Relaxed surfaces of TaSb17Li6O48 (C2/m)

Miller indices refer to the conventional cell with roughly a = 9.3 Å, b = 18.4 Å, c = 9.3 Å, beta = 92.1°. A slab's termination, or an adsorbate's site, needn't be the most stable one. Unless it was free, the lattice is the bulk crystal's, which may come from another functional.

A (11-1) slab (12 Li, 96 O, 34 Sb and 2 Ta atoms), relaxed in r2SCAN with the first 54 atoms held:
144
Lattice="10.3671 0 0 -4.054 12.3168 0 0 0 27.8973" pbc="T T F"
O 4.922 5.033 11.67
O 2.908 11.195 11.661
Li 2.748 0.905 11.844
Li 0.735 7.067 11.849
O 8.917 2.978 12.028
O 6.914 9.06 12.03
O 4.585 0.165 12.382
O 3.781 2.588 12.399
Sb 3.189 4.464 12.407
O 2.556 6.324 12.401
O 1.764 8.749 12.384
Sb 1.168 10.622 12.392
O 7.667 5.936 12.755
O 5.636 12.094 12.763
Sb 5.512 1.814 12.897
Sb 3.487 7.973 12.898
O 1.332 3.862 13.04
O -0.685 10.002 13.036
O 7.242 1.041 13.396
O 6.439 3.462 13.412
Sb 5.814 5.326 13.399
O 5.211 7.198 13.412
O 4.419 9.622 13.397
Sb 3.787 11.485 13.399
O 2.09 0.687 13.756
O 0.067 6.847 13.772
Li 8.269 2.722 13.949
Li 6.242 8.88 13.949
O 4.081 4.756 14.142
O 2.05 10.913 14.125
Sb 0.357 0.117 14.498
O -0.268 1.982 14.485
O -1.071 4.402 14.501
Sb -1.67 6.275 14.498
O -2.302 8.138 14.501
O -3.094 10.562 14.485
O 4.839 1.581 14.858
O 2.802 7.758 14.862
Sb 0.659 3.629 15
Sb -1.37 9.787 14.999
O 6.848 5.666 15.134
O 4.818 11.824 15.143
Sb 2.982 0.98 15.49
O 2.39 2.855 15.498
O 1.587 5.278 15.515
Sb 0.949 7.139 15.506
O 0.353 9.011 15.513
O -0.439 11.436 15.497
O 7.621 2.466 15.869
O 5.57 8.7 15.867
Li 1.382 10.693 16.048
Li 3.423 4.539 16.054
O 1.249 0.41 16.227
O -0.791 6.565 16.237
O 4.259 1.368 7.453
O 2.173 7.564 7.45
Li -1.842 9.612 7.94
O 1.967 2.7 8.089
O 1.154 5.141 8.113
O -0.061 8.894 8.1
O -0.851 11.283 8.086
Sb 2.611 0.875 8.402
Sb 0.562 6.987 8.439
O 7.05 2.332 8.562
O 5.035 8.47 8.566
O 0.87 0.229 8.843
Sb 2.773 4.324 8.795
O -1.236 6.493 8.821
Sb 0.823 10.505 8.813
O 3.806 5.966 9.043
O 2.601 9.78 9.04
Sb 5.295 1.755 9.11
O 4.57 3.613 9.068
Sb 3.264 7.884 9.078
O 1.813 12.143 9.068
O -0.568 3.261 9.562
O -2.604 9.354 9.564
Li 5.571 5.243 9.859
Li 3.595 11.424 9.884
O 3.601 1.155 10.011
O 1.571 7.371 10.015
Sb 8.051 2.677 10.23
O 7.421 4.549 10.231
O 6.641 6.923 10.24
O 8.716 0.811 10.262
Sb 5.993 8.778 10.274
O 5.464 10.669 10.274
Ta 0.068 0.029 10.654
O 2.157 4.127 10.666
Sb -1.979 6.174 10.708
O 0.141 10.278 10.65
O 4.152 8.178 10.948
O 6.19 2.049 10.952
O 0.915 1.674 11.285
Sb 0.26 3.519 11.313
O -0.254 5.417 11.284
O -1.056 7.828 11.292
Sb -1.755 9.646 11.341
O -2.316 11.496 11.293
O 6.423 0.053 16.604
Sb 5.906 1.931 16.558
O 5.261 3.753 16.606
O 4.442 6.246 16.614
Sb 3.874 8.118 16.583
O 3.156 9.95 16.61
O 0.001 3.398 16.949
O -2.053 9.573 16.947
O 4.006 1.315 17.24
Ta 6.106 5.43 17.24
O 1.985 7.478 17.238
Sb 4.09 11.584 17.191
Sb 8.527 2.787 17.624
O 7.837 4.624 17.62
O 7.022 7.078 17.632
O 9.106 0.909 17.66
Sb 6.449 8.974 17.666
O 5.835 10.852 17.666
O 2.587 4.233 17.895
O 0.531 10.441 17.873
Li 0.574 0.181 18.027
Li -1.447 6.355 18.026
O 6.763 2.2 18.335
O 4.694 8.404 18.334
O 1.559 1.824 18.847
Sb 0.878 3.71 18.811
O 0.337 5.627 18.844
O -0.438 7.979 18.836
Sb -1.146 9.848 18.796
O -1.72 11.775 18.842
Sb 3.331 1.092 19.081
O 5.343 5.117 19.056
Sb 1.365 7.274 19.105
O 3.303 11.396 19.074
O -0.889 3.119 19.33
O -2.907 9.279 19.337
Sb 3.56 4.601 19.497
Sb 1.561 10.727 19.455
O 4.995 0.318 19.799
O 4.215 2.713 19.809
O 2.982 6.449 19.806
O 2.183 8.891 19.788
Li 6.002 1.951 19.961
O -0.08 10.234 20.431
O 1.944 4.02 20.46

A (010) slab (12 Li, 96 O, 34 Sb and 2 Ta atoms), relaxed in r2SCAN:
144
Lattice="9.3287 0 0 -0.3154 9.322 0 0 0 33.3099" pbc="T T F"
O 0.958 1.022 7.211
O 3.518 3.669 7.212
O 5.495 5.653 7.212
O 8.055 8.3 7.211
Sb 2.235 2.348 7.667
Sb 6.778 6.973 7.667
O 7.907 1.356 8.928
O 5.91 3.286 8.928
O 3.103 6.035 8.928
O 1.106 7.966 8.928
Sb 0 0 8.968
O 3.214 1.401 8.997
O 1.268 3.283 9.017
Sb 4.507 4.661 8.968
O 7.745 6.039 9.017
O 5.799 7.921 8.997
Li 4.664 0 9.118
Li -0.158 4.661 9.19
O 0.908 0.959 10.437
Sb 6.904 2.317 10.396
O 3.579 3.721 10.436
O 5.435 5.601 10.436
Sb 2.109 7.005 10.396
O 8.106 8.363 10.437
O 5.53 0.896 10.523
Sb 2.253 2.331 10.541
Sb 6.76 6.991 10.541
O 3.483 8.426 10.523
O 8.273 3.733 10.589
O 0.74 5.589 10.589
O 5.956 3.205 11.95
O 3.057 6.117 11.95
Li 0 0 12.036
Sb 4.664 0 12.034
O 7.823 1.399 11.951
Ta -0.158 4.661 12.05
Li 4.507 4.661 12.036
O 1.19 7.923 11.951
O 3.169 1.445 12.084
O 1.343 3.211 12.089
O 7.671 6.111 12.089
O 5.844 7.877 12.084
Sb 6.898 2.312 13.408
Sb 2.115 7.01 13.408
O 5.541 0.907 13.518
O 8.259 3.717 13.466
O 0.754 5.604 13.466
O 3.472 8.415 13.518
O 0.885 0.926 13.634
O 3.612 3.745 13.633
O 5.401 5.577 13.633
O 8.128 8.396 13.634
Sb 2.254 2.33 13.711
Sb 6.759 6.992 13.711
Sb 0 0 15.121
Li 4.664 0 15.127
O 7.821 1.441 15.075
O 6.001 3.2 15.077
Li -0.158 4.661 15.12
Sb 4.507 4.661 15.119
O 3.012 6.122 15.077
O 1.192 7.881 15.075
O 3.194 1.421 15.161
O 1.304 3.249 15.151
O 7.709 6.073 15.151
O 5.819 7.901 15.161
O 0.879 0.922 16.61
Sb 2.249 2.336 16.636
O 3.615 3.752 16.605
O 5.398 5.57 16.605
Sb 6.764 6.986 16.636
O 8.134 8.4 16.61
O 5.556 0.909 16.705
Sb 6.922 2.325 16.674
O 8.292 3.739 16.7
O 0.722 5.583 16.7
Sb 2.091 6.997 16.674
O 3.458 8.413 16.705
O 5.977 3.24 18.149
O 3.037 6.082 18.149
Li 0 0 18.19
Sb 4.664 0 18.191
O 7.867 1.412 18.159
O 3.17 1.461 18.233
O 1.35 3.22 18.235
Sb -0.158 4.661 18.189
Li 4.507 4.661 18.183
O 7.664 6.102 18.235
O 1.147 7.91 18.159
O 5.844 7.861 18.233
Sb 6.917 2.331 19.599
Sb 2.096 6.991 19.599
O 5.559 0.916 19.677
O 8.286 3.735 19.676
O 0.727 5.587 19.676
O 3.454 8.406 19.677
O 0.912 0.943 19.844
O 3.63 3.754 19.792
O 5.383 5.568 19.792
O 8.101 8.378 19.844
Sb 2.273 2.349 19.902
Sb 6.74 6.973 19.902
O 7.828 1.45 21.221
O 6.002 3.216 21.226
O 3.012 6.106 21.226
O 1.185 7.872 21.221
Ta 0 0 21.26
Li 4.664 0 21.274
Li -0.158 4.661 21.273
Sb 4.507 4.661 21.276
O 3.215 1.456 21.36
O 1.348 3.262 21.359
O 7.665 6.06 21.359
O 5.798 7.866 21.36
O 0.898 0.928 22.721
O 8.116 8.394 22.721
Sb 6.918 2.33 22.769
O 3.64 3.765 22.787
O 5.373 5.557 22.787
Sb 2.095 6.992 22.769
O 5.592 0.94 22.873
Sb 2.267 2.344 22.914
O 8.263 3.702 22.873
O 0.75 5.62 22.873
Sb 6.747 6.978 22.914
O 3.421 8.382 22.873
Li 0 0 24.12
Li 4.507 4.661 24.192
Sb 4.664 0 24.342
O 7.903 1.378 24.293
O 5.957 3.26 24.313
Sb -0.158 4.661 24.342
O 3.057 6.062 24.313
O 1.11 7.944 24.293
O 3.261 1.374 24.382
O 1.264 3.305 24.382
O 7.75 6.017 24.382
O 5.752 7.947 24.382
Sb 6.936 2.313 25.643
Sb 2.077 7.009 25.643
O 5.653 0.992 26.098
O 8.213 3.639 26.099
O 0.801 5.683 26.099
O 3.36 8.33 26.098

A (11-1) slab (12 Li, 96 O, 34 Sb and 2 Ta atoms), relaxed in r2SCAN with the first 54 atoms held:
144
Lattice="10.3671 0 0 -4.054 12.3168 0 0 0 27.8809" pbc="T T F"
O 7.621 2.466 11.658
O 5.57 8.7 11.657
Li 3.423 4.539 11.843
Li 1.382 10.693 11.838
O 1.249 0.41 12.016
O -0.791 6.565 12.026
O 6.467 0.043 12.381
Sb 5.879 1.91 12.392
O 5.299 3.778 12.402
O 4.48 6.265 12.402
Sb 3.838 8.113 12.389
O 3.201 9.964 12.381
O -0.01 3.397 12.751
O -2.043 9.576 12.757
Ta 6.171 5.443 12.891
Sb 4.144 11.602 12.891
O 4.019 1.311 13.025
O 1.985 7.49 13.031
O 9.141 0.923 13.401
Sb 8.504 2.774 13.393
O 7.863 4.622 13.38
O 7.044 7.109 13.38
Sb 6.463 8.977 13.39
O 5.875 10.844 13.401
O 2.766 4.322 13.756
O 0.726 10.477 13.765
Li 0.593 0.194 13.944
Li -1.448 6.348 13.939
O 6.773 2.187 14.125
O 4.721 8.421 14.123
O 1.623 1.876 14.479
Sb 1.026 3.748 14.487
O 0.389 5.609 14.477
O -0.415 8.032 14.494
Sb -1.007 9.907 14.502
O -1.64 11.768 14.496
O 3.471 11.379 14.85
O 5.495 5.221 14.858
Sb 3.345 1.1 14.993
Sb 1.316 7.258 14.993
O -0.827 3.129 15.131
O -2.863 9.306 15.135
O 5.069 0.325 15.507
O 4.277 2.749 15.492
Sb 3.645 4.612 15.494
O 3.046 6.485 15.491
O 2.243 8.905 15.507
Sb 1.618 10.77 15.494
O 8.261 6.131 15.851
O 6.238 12.291 15.867
Li 6.1 2.007 16.044
Li 4.073 8.165 16.044
O 1.908 4.04 16.22
O -0.115 10.2 16.237
O 2.832 11.195 7.442
O 4.885 4.995 7.474
Li 2.863 0.947 7.926
O 4.643 0.203 8.087
O 3.859 2.597 8.098
O 2.615 6.331 8.111
O 1.81 8.773 8.099
Sb 3.244 4.501 8.448
Sb 1.216 10.617 8.425
O 7.706 5.955 8.547
O 5.688 12.104 8.559
Sb 5.527 1.817 8.804
O 1.5 3.836 8.825
Sb 3.428 7.955 8.789
O -0.578 10.116 8.816
O 7.304 1.089 9.034
O 4.461 9.599 9.04
O 6.518 3.453 9.069
Sb 5.951 5.384 9.104
O 5.227 7.246 9.075
Sb 3.916 11.514 9.072
O 2.101 0.691 9.553
O 0.095 6.856 9.56
Li 8.286 2.731 9.865
Li 6.231 8.872 9.852
O 4.272 4.789 10.035
O 2.222 10.999 10.005
O -0.239 1.997 10.236
O -1.035 4.393 10.237
Sb -1.657 6.28 10.216
O -2.284 8.165 10.237
O -3.067 10.565 10.236
Sb 0.334 0.109 10.26
O 4.849 1.581 10.645
Sb 0.71 3.648 10.7
O 2.803 7.762 10.658
Sb -1.324 9.8 10.698
O 6.854 5.668 10.949
O 4.809 11.821 10.941
Sb 2.954 0.97 11.324
O 2.431 2.852 11.288
O 1.631 5.29 11.289
Sb 0.915 7.128 11.31
O 0.392 9.029 11.285
O -0.41 11.46 11.284
O 7.877 1.247 16.599
O 7.088 3.69 16.579
Sb 6.556 5.571 16.552
O 5.872 7.4 16.585
O 5.056 9.83 16.607
Sb 4.548 11.732 16.569
O 2.655 0.874 16.941
O 0.65 7.037 16.939
Sb 8.796 2.892 17.19
O 4.665 4.95 17.244
Sb 6.777 9.056 17.195
O 2.655 11.107 17.235
O -0.616 4.544 17.631
Sb -1.188 6.432 17.612
O -1.839 8.296 17.64
Sb 0.795 0.261 17.676
O 0.169 2.145 17.657
O -2.635 10.693 17.667
O 5.242 1.773 17.876
O 3.242 7.838 17.888
Li 1.223 3.808 18.018
Li -0.76 9.996 18.054
O 7.411 5.85 18.318
O 5.347 11.998 18.329
Sb 3.562 1.159 18.794
O 2.984 3.088 18.816
O 2.202 5.444 18.838
Sb 1.533 7.339 18.821
O 1.046 9.256 18.873
O 0.268 11.644 18.854
O 8.004 2.707 19.058
Sb 3.976 4.719 19.083
O 6.029 8.731 19.064
Ta 2.065 10.915 19.06
O 1.794 0.599 19.336
O -0.24 6.736 19.318
Sb 6.254 2.068 19.471
Sb 4.242 8.206 19.477
O 6.795 0.222 19.806
O 5.654 3.963 19.805
O 4.878 6.323 19.806
O 3.577 10.009 19.805
Li 6.662 5.599 19.953
O 4.596 1.595 20.434
O 2.628 7.604 20.453

A (021) slab (12 Li, 96 O, 34 Sb and 2 Ta atoms), relaxed in r2SCAN with the first 53 atoms held:
144
Lattice="9.3273 0 0 -4.3482 13.1397 0 0 0 27.9494" pbc="T T F"
Sb 2.253 3.733 11.729
O -0.892 8.298 11.725
Sb 6.932 3.822 11.844
O -3.626 12.398 11.841
O 1.038 12.481 11.924
Li -0.158 1.038 12.323
Sb 4.506 1.043 12.328
O -1.44 5.496 12.253
O 3.16 5.492 12.257
O -3.202 9.695 12.418
O 1.492 9.735 12.397
O 3.626 2.745 12.733
O 8.293 2.805 12.816
Sb -2.259 11.381 12.821
O 5.574 6.868 12.914
Sb 2.404 11.493 12.934
O 0.892 7.005 13.009
O 2.996 0.012 13.342
O 7.697 0.032 13.33
Sb 0 8.7 13.423
Li 4.664 8.692 13.415
O 1.34 4.244 13.496
O 6.001 4.203 13.538
O -0.893 10.395 13.836
Sb 6.932 5.893 13.93
O 3.77 10.471 13.913
O 5.386 1.436 14.033
Sb 2.253 6.008 14.02
O 0.719 1.519 14.093
O 3.202 7.689 14.411
Sb -0.158 3.217 14.517
Li 4.506 3.217 14.517
O -1.492 7.667 14.451
O -3.172 11.906 14.583
O 1.462 11.884 14.622
O -1.034 4.915 14.94
Sb 6.759 0.425 15.014
O 3.626 4.997 15.001
Sb 2.08 0.54 15.104
O 0.893 9.102 15.121
O 5.557 9.178 15.197
O 3.011 2.23 15.496
O 7.672 2.189 15.537
Li 0 10.88 15.618
Sb 4.664 10.873 15.611
O 1.314 6.401 15.704
O 6.016 6.421 15.692
O 3.771 12.568 16.025
Sb 2.259 8.08 16.099
O -0.91 12.705 16.12
O 0.719 3.628 16.218
Sb -2.404 8.192 16.212
O 5.386 3.688 16.301
O 0.206 10.938 6.916
O 6.033 8.049 7.337
O 1.026 7.961 7.433
Sb 2.583 12.563 7.364
O 7.55 1.293 7.72
O 5.936 5.039 7.959
O 1.536 5.322 8.122
Li 4.926 9.496 8.121
Sb 0.213 9.572 8.106
O 3.918 1.667 8.182
Sb 6.637 6.667 8.384
O 4.038 11.644 8.362
O 0.839 2.686 8.503
O 5.024 2.435 8.679
Sb 2.202 7.017 8.709
O 3.205 8.763 8.846
Li 4.575 4.295 9.035
O -0.908 5.996 8.991
O -1.307 8.85 9.017
O 1.551 12.917 9.023
O 1.444 0.01 9.102
Sb 0.123 4.327 9.142
Sb 6.743 1.501 9.473
Sb 2.342 1.682 9.543
O 3.771 6.212 9.513
O 1.08 10.305 9.657
O 5.717 10.306 9.704
O 7.759 3.361 9.977
O 3.099 3.503 10.021
Sb 4.989 12.154 10.01
O 6.164 7.498 10.232
Li 0.199 12.06 10.219
O 1.348 7.648 10.305
O 8.208 0.574 10.442
Sb 2.455 9.299 10.635
O 3.645 0.678 10.662
Sb -2.251 9.309 10.714
O 0.821 4.831 10.85
O 5.555 4.845 10.889
O -1.313 10.999 11.123
O 1.309 2.103 11.227
O 3.332 11.003 11.158
O 6.024 2.074 11.334
Ta 4.666 6.514 11.261
Li -0.029 6.563 11.337
O 3.757 8.202 11.564
Li -0.126 5.355 16.602
O 3.165 9.83 16.621
Sb 4.504 5.396 16.678
O -1.462 9.819 16.727
O 1.123 0.929 16.801
O 5.838 0.919 16.771
O -0.967 7.1 17.087
O 3.636 7.093 17.108
Sb 2.09 2.607 17.212
Sb 6.688 2.628 17.283
O 5.533 11.236 17.282
O 7.788 4.289 17.608
O 0.991 11.371 17.565
O 3.006 4.443 17.707
Li 4.607 13.017 17.711
O 6.064 8.411 17.915
Ta -0.178 12.859 17.948
O 1.419 8.559 17.967
O 3.438 1.601 18.197
O 8.058 1.63 18.284
O 5.365 5.757 18.431
Sb -2.517 10.209 18.405
Sb 2.459 10.401 18.49
Sb -0.278 7.593 18.801
O -1.558 11.869 18.796
O 1.145 3.084 18.907
Li 4.583 7.617 18.902
O 3.306 12.126 18.927
O 0.749 5.933 18.971
O 5.916 3.186 19.055
Sb 6.942 4.909 19.206
O 4.164 9.47 19.3
O -1.008 9.229 19.445
O 5.169 0.253 19.549
Sb 2.552 5.289 19.556
Sb -0.374 2.365 19.816
Li 4.207 2.449 19.769
O -1.715 6.601 19.799
O 5.27 10.248 19.778
O 3.222 6.918 20.026
O 1.641 10.625 20.231
O -1.218 3.961 20.484
O 3.131 3.889 20.594
Sb 2.27 12.503 20.584
O 8.982 0.998 21.006

A (110) slab (12 Li, 96 O, 34 Sb and 2 Ta atoms), relaxed in r2SCAN with the first 76 atoms held:
144
Lattice="9.3287 0 0 -0.1577 10.3659 0 0 0 31.8059" pbc="T T F"
Sb 1.775 3.274 11.7
Li 4.034 8.383 11.73
Ta 8.698 8.383 11.73
Sb 6.45 3.126 11.76
O 5.53 4.965 11.815
O 4.926 10.22 11.825
O 0.832 5 11.851
O 0.279 10.089 11.925
O 7.817 3.785 13.01
O 3.141 3.891 12.971
O 2.594 9.034 13.022
O 7.194 9.037 13.028
Sb 6.444 0.507 13.086
Sb 4.034 5.627 13.117
Li 8.698 5.635 13.113
Sb 1.798 0.385 13.165
O 0.876 2.224 13.216
O 5.506 2.23 13.234
O 0.279 7.524 13.216
O 4.926 7.365 13.262
O 7.818 1.127 14.35
O 3.157 1.043 14.41
O 2.538 6.279 14.424
O 7.235 6.271 14.375
Li 4.034 2.875 14.502
Sb 8.698 2.871 14.505
Sb 6.287 7.989 14.537
Sb 1.64 8.126 14.486
O 4.926 4.71 14.598
O 5.374 9.828 14.6
O 0.25 4.615 14.661
O 0.708 9.854 14.651
O 2.561 3.509 15.776
O 7.191 3.521 15.792
O 7.66 8.635 15.788
O 3 8.734 15.756
Sb 4.034 0.113 15.893
Li 8.698 0.113 15.893
Sb 1.617 5.228 15.934
Sb 6.292 5.364 15.851
O 4.91 1.858 16.029
O 0.249 1.957 15.998
O 0.719 7.071 15.994
O 5.348 7.083 16.009
O 7.201 0.738 17.135
O 7.66 5.977 17.125
O 2.535 0.764 17.186
Sb 1.623 2.603 17.249
O 2.983 5.882 17.188
Sb 6.27 2.466 17.299
Li 3.876 7.717 17.283
Sb 8.54 7.721 17.281
O 0.674 4.321 17.411
O 5.372 4.313 17.362
O 0.092 9.465 17.436
O 4.752 9.549 17.376
O 2.984 3.227 18.524
O 7.63 3.068 18.57
O 2.404 8.362 18.552
O 7.033 8.368 18.57
Sb 6.112 10.207 18.621
Sb 3.876 4.965 18.669
Li 8.54 4.957 18.672
Sb 1.465 10.085 18.7
O 0.716 1.555 18.757
O 5.315 1.558 18.764
O 4.769 6.701 18.814
O 0.092 6.807 18.775
O 7.63 0.503 19.86
O 7.077 5.592 19.935
O 2.984 0.372 19.961
O 2.38 5.627 19.971
Sb 1.46 7.466 20.026
Li 3.876 2.209 20.056
Ta 8.54 2.209 20.056
Sb 6.134 7.318 20.086
O 2.474 9.511 7.334
Sb 1.842 1.066 7.668
O 1.034 2.837 7.687
O 7.778 2.12 8.497
O 7.056 7.283 8.539
O 3.285 1.633 8.835
O 2.511 6.93 8.799
O 5.235 5.135 8.875
O 0.645 10.306 8.943
O 5.311 10.35 8.923
Sb 8.951 3.427 9.02
O 0.285 5.241 9.049
Sb 1.868 8.737 9.01
Li 4.202 3.646 9.113
Sb 6.276 8.799 9.344
Sb 6.331 5.924 10.108
O 2.648 4.149 10.152
Sb 4.227 0.798 10.336
O 7.453 4.185 10.345
Sb 1.738 5.886 10.303
O 7.745 9.428 10.336
O 3.079 9.461 10.276
Li 8.808 0.784 10.398
O 0.762 7.753 10.399
O 0.457 2.495 10.503
O 5.089 2.521 10.455
O 5.277 7.635 10.455
O 7.697 6.796 11.282
O 2.725 1.44 11.644
O 7.369 1.396 11.592
O 3.086 6.52 11.62
O 4.799 4.005 20.09
O 5.196 9.169 20.127
O 0.515 9.189 20.18
O 0.12 3.916 20.306
O 7.01 2.809 21.293
O 2.553 3.034 21.309
O 2.811 8.075 21.307
Sb 6.138 4.626 21.369
Li 8.521 9.798 21.446
O 0.188 1.361 21.53
Sb 1.43 4.673 21.542
O 5.169 6.335 21.531
O 7.404 7.927 21.463
Sb 3.656 9.84 21.505
O 0.543 6.469 21.555
O 4.684 1.226 21.822
O 7.118 0.166 22.262
Sb 1.715 1.886 22.607
O 7.503 5.142 22.641
Li 3.83 7.078 22.635
O 2.337 0.087 22.694
O 2.814 5.356 22.825
O 4.669 8.854 22.834
O 5.16 3.626 22.906
Sb 6.231 1.74 22.959
O 0.724 3.571 23.044
Sb 8.188 6.931 23.106
O 8.475 8.852 23.543
Sb 6.462 9.212 23.588
O 2.875 2.391 24.135
O 7.481 2.565 24.069
Sb 3.648 4.15 24.088
Li 8.499 4.154 24.091
O 6.475 7.355 24.104
O -0.029 6.004 24.289
O 5.911 0.404 24.51
O 4.163 4.954 25.605
